Relaxed surfaces of NiMn4O5 (I4/m)

Miller indices refer to the conventional cell with roughly a = 6.9 Å, c = 4.4 Å. A slab's termination, or an adsorbate's site, needn't be the most stable one. Unless it was free, the lattice is the bulk crystal's, which may come from another functional.

A (001) slab with CO added as an adsorbate (1 C, 32 Mn, 8 Ni and 41 O atoms), relaxed in r2SCAN with the first 40 atoms held:
82
Lattice="6.8766 0 0 0.1276 13.8533 0 0 0 20.8431" pbc="T T F"
O 6.837 0.016 5.941
Mn 2.063 0.736 5.931
O 4.069 1.446 5.928
Mn 6.169 2.084 5.913
O 1.403 2.834 5.922
O 5.472 4.118 5.935
Mn 0.736 4.87 5.933
O 2.81 5.533 5.917
Mn 4.85 6.195 5.913
O 6.9 6.942 5.941
Mn 2.126 7.662 5.931
O 4.133 8.373 5.928
Mn 6.233 9.011 5.913
O 1.467 9.761 5.922
O 5.536 11.045 5.935
Mn 0.8 11.797 5.933
O 2.874 12.46 5.917
Mn 4.914 13.122 5.913
Ni 3.446 3.472 6.029
Ni 3.509 10.399 6.029
Ni 6.815 0.031 8.061
O 1.956 0.692 8.093
Mn 4.074 1.43 8.084
O 6.167 2.061 8.082
Mn 1.331 2.79 8.068
O 3.406 3.496 8.112
Mn 5.476 4.197 8.094
O 0.643 4.933 8.09
Mn 2.738 5.565 8.07
O 4.852 6.298 8.077
Ni 6.878 6.958 8.061
O 2.02 7.619 8.093
Mn 4.138 8.357 8.084
O 6.231 8.988 8.082
Mn 1.394 9.716 8.068
O 3.47 10.423 8.112
Mn 5.54 11.124 8.094
O 0.707 11.86 8.09
Mn 2.802 12.492 8.07
O 4.916 13.224 8.077
O 6.79 0.042 10.224
O 1.356 2.849 10.243
O 2.739 5.538 10.249
O 6.848 6.972 10.227
O 1.425 9.776 10.248
Mn 4.848 13.199 10.249
Mn 1.988 0.748 10.273
O 4.027 1.479 10.259
Mn 6.117 2.116 10.264
Ni 3.375 3.508 10.282
O 5.403 4.169 10.302
Mn 0.639 4.901 10.271
Mn 4.782 6.272 10.25
Mn 2.05 7.682 10.273
O 4.091 8.407 10.259
Mn 6.183 9.041 10.258
Ni 3.445 10.438 10.28
O 5.47 11.096 10.265
Mn 0.708 11.829 10.271
O 2.804 12.459 10.25
Ni 6.755 0.064 12.308
Ni 6.822 7.012 12.308
O 1.92 0.694 12.415
Mn 4.033 1.466 12.428
O 6.144 2.072 12.408
Mn 1.258 2.795 12.402
O 3.319 3.511 12.386
O 0.585 4.966 12.421
Mn 2.641 5.596 12.399
O 4.777 6.356 12.403
O 1.982 7.645 12.418
Mn 4.085 8.392 12.427
O 6.188 9.018 12.413
Mn 1.318 9.741 12.411
O 3.425 10.456 12.401
Mn 5.472 11.205 12.43
O 0.635 11.855 12.425
Mn 2.716 12.527 12.409
O 4.852 13.278 12.405
Mn 5.412 4.305 12.477
C 5.577 4.45 14.722
O 5.971 5.013 15.622

A (001) slab (32 Mn, 8 Ni and 40 O atoms), relaxed in r2SCAN with the first 40 atoms held:
80
Lattice="6.8766 0 0 0.1276 13.8533 0 0 0 20.8431" pbc="T T F"
O 6.837 0.016 5.941
Mn 2.063 0.736 5.931
O 4.069 1.446 5.928
Mn 6.169 2.084 5.913
O 1.403 2.834 5.922
O 5.472 4.118 5.935
Mn 0.736 4.87 5.933
O 2.81 5.533 5.917
Mn 4.85 6.195 5.913
O 6.9 6.942 5.941
Mn 2.126 7.662 5.931
O 4.133 8.373 5.928
Mn 6.233 9.011 5.913
O 1.467 9.761 5.922
O 5.536 11.045 5.935
Mn 0.8 11.797 5.933
O 2.874 12.46 5.917
Mn 4.914 13.122 5.913
Ni 3.446 3.472 6.029
Ni 3.509 10.399 6.029
Ni 6.815 0.031 8.061
O 1.956 0.692 8.093
Mn 4.074 1.43 8.084
O 6.167 2.061 8.082
Mn 1.331 2.79 8.068
O 3.406 3.496 8.112
Mn 5.476 4.197 8.094
O 0.643 4.933 8.09
Mn 2.738 5.565 8.07
O 4.852 6.298 8.077
Ni 6.878 6.958 8.061
O 2.02 7.619 8.093
Mn 4.138 8.357 8.084
O 6.231 8.988 8.082
Mn 1.394 9.716 8.068
O 3.47 10.423 8.112
Mn 5.54 11.124 8.094
O 0.707 11.86 8.09
Mn 2.802 12.492 8.07
O 4.916 13.224 8.077
O 6.788 0.042 10.23
Mn 4.783 6.269 10.249
O 6.851 6.97 10.231
O 1.425 9.774 10.25
Mn 4.846 13.197 10.25
Mn 1.986 0.75 10.276
O 4.026 1.479 10.262
Mn 6.119 2.11 10.26
O 1.36 2.848 10.25
Ni 3.38 3.508 10.282
O 5.405 4.167 10.27
Mn 0.645 4.901 10.271
O 2.74 5.534 10.253
Mn 2.051 7.678 10.276
O 4.091 8.405 10.261
Mn 6.183 9.037 10.26
Ni 3.444 10.436 10.282
O 5.469 11.095 10.266
Mn 0.707 11.827 10.273
O 2.802 12.459 10.253
Ni 6.748 0.067 12.314
Ni 6.813 6.993 12.313
O 1.91 0.7 12.421
Mn 4.023 1.457 12.433
O 6.125 2.097 12.416
Mn 1.254 2.805 12.413
O 3.351 3.516 12.404
Mn 5.407 4.267 12.432
O 0.571 4.939 12.425
Mn 2.647 5.597 12.409
O 4.78 6.341 12.409
O 1.98 7.637 12.421
Mn 4.09 8.381 12.43
O 6.187 9.013 12.415
Mn 1.318 9.731 12.412
O 3.423 10.453 12.402
Mn 5.47 11.2 12.43
O 0.632 11.854 12.426
Mn 2.708 12.523 12.409
O 4.85 13.278 12.408

A (001) slab (32 Mn, 8 Ni and 40 O atoms), relaxed in HSE06+D4 with the first 40 atoms held:
80
Lattice="6.8766 0 0 0.1276 13.8533 0 0 0 20.8431" pbc="T T F"
O 6.837 0.016 5.941
Mn 2.063 0.736 5.931
O 4.069 1.446 5.928
Mn 6.169 2.084 5.913
O 1.403 2.834 5.922
O 5.472 4.118 5.935
Mn 0.736 4.87 5.933
O 2.81 5.533 5.917
Mn 4.85 6.195 5.913
O 6.9 6.942 5.941
Mn 2.126 7.662 5.931
O 4.133 8.373 5.928
Mn 6.233 9.011 5.913
O 1.467 9.761 5.922
O 5.536 11.045 5.935
Mn 0.8 11.797 5.933
O 2.874 12.46 5.917
Mn 4.914 13.122 5.913
Ni 3.446 3.472 6.029
Ni 3.509 10.399 6.029
Ni 6.815 0.031 8.061
O 1.956 0.692 8.093
Mn 4.074 1.43 8.084
O 6.167 2.061 8.082
Mn 1.331 2.79 8.068
O 3.406 3.496 8.112
Mn 5.476 4.197 8.094
O 0.643 4.933 8.09
Mn 2.738 5.565 8.07
O 4.852 6.298 8.077
Ni 6.878 6.958 8.061
O 2.02 7.619 8.093
Mn 4.138 8.357 8.084
O 6.231 8.988 8.082
Mn 1.394 9.716 8.068
O 3.47 10.423 8.112
Mn 5.54 11.124 8.094
O 0.707 11.86 8.09
Mn 2.802 12.492 8.07
O 4.916 13.224 8.077
O 6.789 0.043 10.229
Mn 6.121 2.112 10.25
O 1.366 2.849 10.248
Mn 4.783 6.273 10.242
O 6.853 6.969 10.229
Mn 6.185 9.038 10.25
O 1.43 9.776 10.248
Mn 4.846 13.2 10.242
Mn 1.985 0.746 10.266
O 4.023 1.482 10.259
Ni 3.38 3.508 10.276
O 5.402 4.167 10.263
Mn 0.644 4.901 10.262
O 2.742 5.53 10.251
Mn 2.049 7.672 10.266
O 4.087 8.409 10.259
Ni 3.444 10.434 10.276
O 5.465 11.094 10.263
Mn 0.707 11.828 10.262
O 2.806 12.456 10.251
Ni 6.758 0.062 12.31
Ni 6.822 6.989 12.31
O 1.908 0.698 12.424
Mn 4.04 1.452 12.42
O 6.138 2.08 12.419
Mn 1.265 2.798 12.402
O 3.36 3.521 12.405
Mn 5.414 4.269 12.418
O 0.573 4.946 12.429
Mn 2.65 5.593 12.401
O 4.805 6.348 12.414
O 1.972 7.625 12.424
Mn 4.104 8.379 12.42
O 6.201 9.007 12.419
Mn 1.329 9.725 12.402
O 3.423 10.447 12.405
Mn 5.478 11.196 12.418
O 0.637 11.873 12.429
Mn 2.713 12.52 12.401
O 4.869 13.274 12.414

A (001) slab with CO added as an adsorbate (1 C, 32 Mn, 8 Ni and 41 O atoms), relaxed in HSE06+D4 with the first 40 atoms held:
82
Lattice="6.8766 0 0 0.1276 13.8533 0 0 0 20.8431" pbc="T T F"
O 6.837 0.016 5.941
Mn 2.063 0.736 5.931
O 4.069 1.446 5.928
Mn 6.169 2.084 5.913
O 1.403 2.834 5.922
O 5.472 4.118 5.935
Mn 0.736 4.87 5.933
O 2.81 5.533 5.917
Mn 4.85 6.195 5.913
O 6.9 6.942 5.941
Mn 2.126 7.662 5.931
O 4.133 8.373 5.928
Mn 6.233 9.011 5.913
O 1.467 9.761 5.922
O 5.536 11.045 5.935
Mn 0.8 11.797 5.933
O 2.874 12.46 5.917
Mn 4.914 13.122 5.913
Ni 3.446 3.472 6.029
Ni 3.509 10.399 6.029
Ni 6.815 0.031 8.061
O 1.956 0.692 8.093
Mn 4.074 1.43 8.084
O 6.167 2.061 8.082
Mn 1.331 2.79 8.068
O 3.406 3.496 8.112
Mn 5.476 4.197 8.094
O 0.643 4.933 8.09
Mn 2.738 5.565 8.07
O 4.852 6.298 8.077
Ni 6.878 6.958 8.061
O 2.02 7.619 8.093
Mn 4.138 8.357 8.084
O 6.231 8.988 8.082
Mn 1.394 9.716 8.068
O 3.47 10.423 8.112
Mn 5.54 11.124 8.094
O 0.707 11.86 8.09
Mn 2.802 12.492 8.07
O 4.916 13.224 8.077
O 6.789 0.042 10.226
Mn 6.118 2.114 10.25
O 1.364 2.852 10.244
O 2.746 5.531 10.248
Mn 4.786 6.269 10.245
O 6.852 6.97 10.227
Mn 6.184 9.039 10.247
O 1.43 9.779 10.246
O 2.809 12.455 10.249
Mn 4.848 13.199 10.24
Mn 1.984 0.745 10.263
O 4.02 1.482 10.257
Ni 3.379 3.507 10.275
O 5.4 4.164 10.276
Mn 0.64 4.9 10.265
Mn 2.05 7.675 10.263
O 4.086 8.411 10.257
Ni 3.445 10.435 10.275
O 5.465 11.092 10.261
Mn 0.709 11.828 10.261
Ni 6.761 0.06 12.308
Ni 6.828 7 12.303
O 1.909 0.695 12.42
Mn 4.038 1.448 12.416
O 6.143 2.071 12.415
Mn 1.269 2.797 12.394
O 3.339 3.508 12.398
O 0.595 4.969 12.426
Mn 2.655 5.598 12.393
O 4.8 6.356 12.415
O 1.972 7.639 12.42
Mn 4.1 8.383 12.417
O 6.198 9.009 12.418
Mn 1.33 9.732 12.401
O 3.426 10.451 12.406
Mn 5.482 11.193 12.417
O 0.64 11.871 12.427
Mn 2.72 12.52 12.4
O 4.87 13.272 12.412
Mn 5.407 4.253 12.452
C 5.762 4.699 14.79
O 6.161 5.313 15.64
